Relaxed structures from a DFT study of interstitial He at the 1/2⟨111⟩ 71° mixed dislocation in W (Im-3m)

They can include metastable forms and reference structures, such as a clean host or a free molecule. Learned potentials proposed many of the starting structures, and made any amorphous part.

The defect in the perfect supercell (HeW216), relaxed in PBEsol with the first 24 atoms held:
217
Lattice="20.6059 0 -0.9107 11.5908 20.0759 0 0 0 8.1959" pbc="T T T"
W 11.591 11.153 0
W 23.182 13.384 0
W 10.303 8.923 0.911
W 6.439 11.153 0.911
W 18.03 13.384 0.911
W 21.894 15.615 0.911
W 9.015 11.153 1.821
W 20.606 13.384 1.821
W 11.591 11.153 2.732
W 23.182 13.384 2.732
W 10.303 8.923 3.643
W 6.439 11.153 3.643
W 18.03 13.384 3.643
W 21.894 15.615 3.643
W 9.015 11.153 4.553
W 20.606 13.384 4.553
W 11.591 11.153 5.464
W 23.182 13.384 5.464
W 10.303 8.923 6.375
W 6.439 11.153 6.375
W 18.03 13.384 6.375
W 21.894 15.615 6.375
W 9.015 11.153 7.285
W 20.606 13.384 7.285
W 7.73 -0.001 0
W 15.449 0 0.002
W 3.89 2.236 0.003
W 11.588 2.232 -0.001
W 7.732 4.463 0
W 15.445 4.466 0.001
W 3.868 6.698 -0.001
W 11.589 6.694 0
W 19.317 6.7 0.003
W 7.728 8.924 0
W 15.454 8.926 0.001
W 23.182 8.926 -0.001
W 19.319 11.155 0
W 7.726 13.382 0
W 15.456 13.382 0.001
W 11.591 15.602 0.001
W 19.319 15.614 0
W 27.043 15.612 0.001
W 15.461 17.84 0.003
W 23.181 17.845 0
W 11.619 19.926 0.039
W 19.234 2.283 0.102
W 2.59 0 0.912
W 10.303 -0.001 0.911
W 6.448 2.231 0.913
W 14.16 2.231 0.909
W 2.585 4.473 0.916
W 10.303 4.463 0.911
W 18.015 4.482 0.921
W 6.442 6.694 0.91
W 14.163 6.697 0.911
W 21.896 6.695 0.91
W 18.03 8.927 0.912
W 14.166 11.153 0.912
W 21.894 11.155 0.911
W 10.302 13.378 0.912
W 25.757 13.383 0.912
W 14.169 15.608 0.91
W 10.296 17.818 0.918
W 18.033 17.844 0.912
W 25.756 17.844 0.911
W 29.616 20.066 0.912
W 5.157 0.001 1.822
W 12.876 0 1.821
W 20.602 0 1.83
W 1.293 2.233 1.828
W 9.017 2.231 1.822
W 16.722 2.233 1.825
W 5.158 4.464 1.822
W 12.875 4.464 1.821
W 20.61 4.476 1.827
W 9.016 6.694 1.821
W 16.736 6.703 1.823
W 5.153 8.925 1.821
W 12.878 8.924 1.822
W 20.606 8.926 1.821
W 16.742 11.155 1.822
W 24.47 11.155 1.821
W 12.879 13.381 1.822
W 9.011 15.606 1.825
W 16.744 15.613 1.822
W 24.469 15.614 1.822
W 12.888 17.83 1.833
W 20.607 17.845 1.821
W 28.33 17.84 1.822
W 7.729 -0.002 2.733
W 15.45 -0.001 2.731
W 3.87 2.233 2.734
W 11.589 2.232 2.732
W 19.308 2.238 2.733
W 7.73 4.464 2.732
W 15.445 4.468 2.733
W 3.867 6.697 2.732
W 11.589 6.694 2.732
W 19.317 6.699 2.735
W 7.728 8.924 2.732
W 15.453 8.926 2.734
W 23.182 8.926 2.731
W 19.318 11.156 2.733
W 7.726 13.381 2.733
W 15.455 13.382 2.732
W 11.591 15.607 2.734
W 19.319 15.614 2.732
W 27.043 15.613 2.734
W 15.456 17.844 2.732
W 23.181 17.845 2.732
W 10.303 0 3.643
W 6.444 2.231 3.642
W 14.157 2.231 3.641
W 2.58 4.464 3.638
W 10.303 4.462 3.643
W 18.019 4.48 3.641
W 6.443 6.695 3.642
W 14.163 6.696 3.644
W 21.898 6.698 3.643
W 18.03 8.927 3.644
W 14.167 11.154 3.643
W 21.894 11.155 3.643
W 10.302 13.38 3.644
W 25.757 13.383 3.644
W 14.17 15.611 3.644
W 10.303 17.84 3.648
W 18.033 17.844 3.643
W 25.755 17.843 3.643
W 14.172 20.073 3.644
W 29.611 20.067 3.638
W 1.289 2.235 4.547
W 16.719 2.235 4.546
W 5.154 -0.001 4.554
W 12.876 -0.001 4.553
W 9.017 2.231 4.553
W 5.157 4.466 4.552
W 12.874 4.464 4.553
W 20.612 4.472 4.552
W 9.016 6.694 4.553
W 16.739 6.699 4.556
W 5.153 8.925 4.553
W 12.878 8.925 4.554
W 20.607 8.926 4.554
W 16.742 11.155 4.554
W 24.469 11.155 4.553
W 12.879 13.381 4.553
W 9.013 15.61 4.555
W 16.745 15.614 4.553
W 24.468 15.614 4.554
W 12.879 17.839 4.553
W 20.607 17.844 4.553
W 28.332 17.843 4.554
W 19.239 2.278 5.366
W 7.73 -0.001 5.464
W 15.448 -0.002 5.462
W 3.881 2.231 5.455
W 11.588 2.231 5.464
W 7.731 4.463 5.464
W 15.447 4.47 5.464
W 3.869 6.699 5.461
W 11.59 6.694 5.464
W 19.317 6.699 5.464
W 7.728 8.924 5.464
W 15.453 8.926 5.465
W 23.183 8.926 5.463
W 19.318 11.155 5.464
W 7.725 13.382 5.465
W 15.456 13.382 5.464
W 11.592 15.607 5.464
W 19.319 15.614 5.465
W 27.043 15.613 5.465
W 15.457 17.84 5.463
W 23.181 17.845 5.465
W 11.592 20.073 5.46
W 10.303 -0.001 6.375
W 6.446 2.231 6.375
W 14.16 2.232 6.373
W 2.595 4.481 6.368
W 10.303 4.463 6.375
W 18.019 4.474 6.382
W 6.444 6.696 6.374
W 14.163 6.696 6.376
W 21.896 6.699 6.376
W 18.03 8.926 6.375
W 14.167 11.153 6.375
W 21.893 11.155 6.375
W 10.303 13.382 6.375
W 25.757 13.383 6.375
W 14.171 15.607 6.373
W 10.297 17.832 6.37
W 18.033 17.843 6.375
W 25.755 17.844 6.375
W 14.174 20.064 6.375
W 29.612 20.071 6.375
He 20.307 1.639 6.861
W 1.423 2.281 7.246
W 12.877 -0.001 7.285
W 9.018 2.231 7.285
W 16.726 2.235 7.279
W 5.163 4.467 7.285
W 12.875 4.464 7.285
W 20.607 4.471 7.285
W 9.017 6.694 7.286
W 16.739 6.699 7.288
W 5.153 8.925 7.285
W 12.877 8.924 7.286
W 20.606 8.927 7.286
W 16.743 11.154 7.286
W 24.47 11.154 7.286
W 12.88 13.379 7.285
W 9.012 15.608 7.287
W 16.744 15.612 7.285
W 24.468 15.614 7.286
W 12.889 17.819 7.283
W 20.607 17.845 7.286
W 28.328 17.84 7.284
W 16.75 20.074 7.283

The defect in the perfect supercell (HeW216), relaxed in PBEsol with the first 18 atoms held:
217
Lattice="20.6059 0 -0.9107 11.5908 20.0759 0 0 0 8.1959" pbc="T T T"
W 7.727 0 0
W 7.727 13.384 0
W 27.045 15.615 0
W 18.03 17.845 0.911
W 24.47 15.615 1.821
W 20.606 17.845 1.821
W 7.727 0 2.732
W 7.727 13.384 2.732
W 27.045 15.615 2.732
W 18.03 17.845 3.643
W 24.47 15.615 4.553
W 20.606 17.845 4.553
W 7.727 0 5.464
W 7.727 13.384 5.464
W 27.045 15.615 5.464
W 18.03 17.845 6.375
W 24.47 15.615 7.285
W 20.606 17.845 7.285
W 3.866 2.229 0
W 11.588 2.229 0
W 19.324 2.218 0.004
W 7.727 4.46 0
W 15.447 4.451 0
W 3.871 6.692 0.002
W 11.584 6.693 0
W 7.727 8.924 0
W 15.434 8.944 0.007
W 23.19 8.93 0.001
W 11.586 11.158 0.001
W 19.321 11.159 0.001
W 15.454 13.388 0.001
W 23.184 13.387 -0.001
W 11.591 15.614 0
W 19.318 15.617 0
W 15.455 17.845 0
W 23.181 17.845 0
W 27.04 20.068 0.002
W 19.399 6.74 0.097
W 10.302 -0.001 0.91
W 6.44 2.229 0.91
W 14.164 2.226 0.911
W 2.582 4.458 0.912
W 10.301 4.461 0.911
W 18.028 4.455 0.917
W 6.442 6.692 0.911
W 14.151 6.694 0.92
W 21.917 6.695 0.919
W 10.3 8.924 0.911
W 18.025 8.933 0.913
W 6.441 11.155 0.91
W 14.161 11.161 0.915
W 21.898 11.16 0.908
W 10.302 13.385 0.911
W 18.03 13.387 0.911
W 25.759 13.386 0.91
W 14.167 15.615 0.911
W 21.894 15.616 0.91
W 10.304 17.842 0.91
W 25.756 17.843 0.911
W 14.168 20.074 0.91
W 29.62 20.068 0.911
W 5.152 -0.001 1.821
W 12.876 -0.001 1.822
W 1.289 2.228 1.819
W 9.015 2.229 1.822
W 16.741 2.224 1.821
W 5.154 4.46 1.822
W 12.877 4.461 1.821
W 20.616 4.452 1.825
W 9.014 6.692 1.822
W 16.743 6.697 1.828
W 5.156 8.925 1.822
W 12.873 8.928 1.823
W 20.618 8.939 1.825
W 9.014 11.155 1.822
W 16.739 11.159 1.821
W 24.474 11.157 1.82
W 12.878 13.386 1.822
W 20.607 13.388 1.82
W 9.014 15.613 1.821
W 16.743 15.616 1.822
W 12.881 17.842 1.821
W 28.332 17.842 1.821
W 3.866 2.228 2.731
W 11.588 2.229 2.732
W 19.318 2.224 2.726
W 7.728 4.461 2.732
W 15.45 4.459 2.731
W 3.874 6.692 2.734
W 11.587 6.692 2.733
W 19.329 6.698 2.733
W 7.728 8.923 2.732
W 15.451 8.925 2.739
W 23.19 8.928 2.732
W 11.587 11.156 2.733
W 19.32 11.159 2.729
W 15.455 13.386 2.734
W 23.184 13.387 2.73
W 11.591 15.614 2.732
W 19.318 15.616 2.732
W 15.455 17.844 2.732
W 23.181 17.845 2.732
W 11.593 20.07 2.73
W 27.042 20.071 2.731
W 2.578 -0.001 3.641
W 10.301 -0.001 3.643
W 6.44 2.23 3.642
W 14.165 2.229 3.642
W 2.581 4.459 3.645
W 10.301 4.459 3.642
W 18.034 4.462 3.633
W 6.441 6.692 3.644
W 14.161 6.694 3.641
W 21.915 6.693 3.639
W 10.3 8.925 3.643
W 18.027 8.937 3.638
W 6.441 11.155 3.643
W 14.164 11.158 3.644
W 21.9 11.163 3.641
W 10.302 13.385 3.643
W 18.03 13.387 3.643
W 25.759 13.386 3.642
W 14.167 15.615 3.643
W 21.894 15.616 3.642
W 10.303 17.841 3.641
W 25.756 17.843 3.643
W 29.622 20.069 3.64
W 16.734 2.214 4.543
W 16.736 6.693 4.548
W 20.621 8.941 4.545
W 5.152 -0.001 4.554
W 12.876 -0.002 4.553
W 1.291 2.224 4.553
W 9.014 2.23 4.553
W 20.612 4.448 4.552
W 5.154 4.46 4.554
W 12.874 4.463 4.552
W 9.014 6.692 4.553
W 5.156 8.925 4.554
W 12.872 8.926 4.553
W 9.014 11.155 4.554
W 16.742 11.157 4.556
W 24.474 11.157 4.553
W 12.878 13.386 4.554
W 20.607 13.388 4.552
W 9.014 15.613 4.553
W 16.742 15.615 4.554
W 12.88 17.843 4.552
W 28.332 17.842 4.553
W 19.401 6.74 5.365
W 3.866 2.228 5.464
W 11.588 2.229 5.464
W 19.326 2.204 5.455
W 7.727 4.46 5.464
W 15.443 4.461 5.462
W 3.87 6.692 5.466
W 11.582 6.693 5.462
W 7.728 8.924 5.464
W 15.445 8.935 5.46
W 23.192 8.926 5.463
W 11.589 11.155 5.464
W 19.319 11.161 5.462
W 15.454 13.386 5.465
W 23.183 13.387 5.463
W 11.591 15.614 5.464
W 19.318 15.617 5.464
W 15.456 17.845 5.464
W 23.181 17.845 5.463
W 11.595 20.067 5.46
W 27.043 20.07 5.464
W 18.005 4.314 6.336
W 10.301 -0.001 6.374
W 6.44 2.229 6.375
W 14.16 2.226 6.372
W 2.581 4.46 6.373
W 10.3 4.46 6.375
W 6.442 6.692 6.375
W 14.139 6.699 6.372
W 21.91 6.693 6.381
W 10.298 8.925 6.375
W 18.03 8.932 6.376
W 6.441 11.155 6.375
W 14.162 11.159 6.376
W 21.898 11.16 6.372
W 10.302 13.385 6.375
W 18.031 13.388 6.375
W 25.759 13.386 6.374
W 14.167 15.615 6.375
W 21.894 15.616 6.375
W 10.304 17.839 6.373
W 25.756 17.843 6.374
W 14.168 20.073 6.373
W 29.621 20.062 6.373
He 18.307 6.104 6.83
W 5.153 -0.001 7.285
W 1.293 2.224 7.287
W 9.014 2.23 7.285
W 16.733 2.203 7.288
W 5.154 4.46 7.286
W 12.872 4.46 7.288
W 20.614 4.456 7.284
W 9.012 6.692 7.286
W 16.603 6.744 7.324
W 5.156 8.925 7.286
W 12.868 8.929 7.286
W 20.618 8.935 7.279
W 9.014 11.155 7.285
W 16.74 11.161 7.284
W 24.473 11.156 7.284
W 12.878 13.386 7.285
W 20.606 13.387 7.284
W 9.015 15.613 7.285
W 16.743 15.616 7.285
W 12.88 17.843 7.285
W 28.332 17.84 7.285
W 24.467 20.074 7.285
W 11.593 20.069 8.194
